Relaxed structures: R-3c Ga2O3(0001) on P-3c1 Mg4Ta2O9(0001)

1 cell of Ga2O3(0001) on 1 of Mg4Ta2O9(0001), with [11-20] along [11-20]; the film is strained by +3.0% and +3.0% in the plane and −1.9% along its normal. The learned potential PET-MAD placed the film on the substrate, for up to three pairs of terminations. DFT then relaxed up to 6 Å on each side of the interface, with the rest of the substrate held and the rest of the film rigid, and the same atoms of each slab alone.

The strained slab of R-3c Ga2O3(0001) alone (16 Ga and 24 O atoms), relaxed in r2SCAN+rVV10:
40
Lattice="5.1353 0 0 -2.5676 4.4473 0 0 0 28.8" pbc="T T F"
O 3.406 0.105 6.729
O 0.941 1.448 6.729
O 3.337 2.911 6.73
Ga -0.006 2.97 6.706
Ga 5.129 0.005 7.548
Ga 2.561 1.488 7.919
O 1.581 0.002 8.902
O -0.797 1.382 8.902
O 1.765 3.079 8.903
Ga -0.007 2.97 9.751
Ga 5.129 0.005 10.31
O 0.766 1.616 11.115
O -1.566 2.979 11.115
O 0.78 4.316 11.115
Ga 2.561 1.488 11.895
Ga -0.007 2.97 12.514
O 1.782 0.14 13.302
O 4.117 1.487 13.302
O 1.783 2.837 13.301
Ga 5.128 0.006 14.089
Ga 2.562 1.488 14.707
O 3.572 0.007 15.497
O 0.773 1.353 15.496
O 3.339 3.104 15.495
Ga -0.007 2.97 16.282
Ga 5.128 0.005 16.901
O -0.786 1.622 17.689
O 1.55 2.97 17.689
O -0.785 4.319 17.688
Ga 2.56 1.488 18.488
Ga -0.008 2.971 19.062
O 3.352 0.114 19.901
O 0.976 1.489 19.9
O 3.354 2.86 19.901
Ga 5.127 0.006 20.882
Ga 2.559 1.487 21.253
O 1.612 0.045 22.079
O 4.283 1.389 22.078
Ga -0.007 2.971 22.149
O 1.784 3.03 22.079
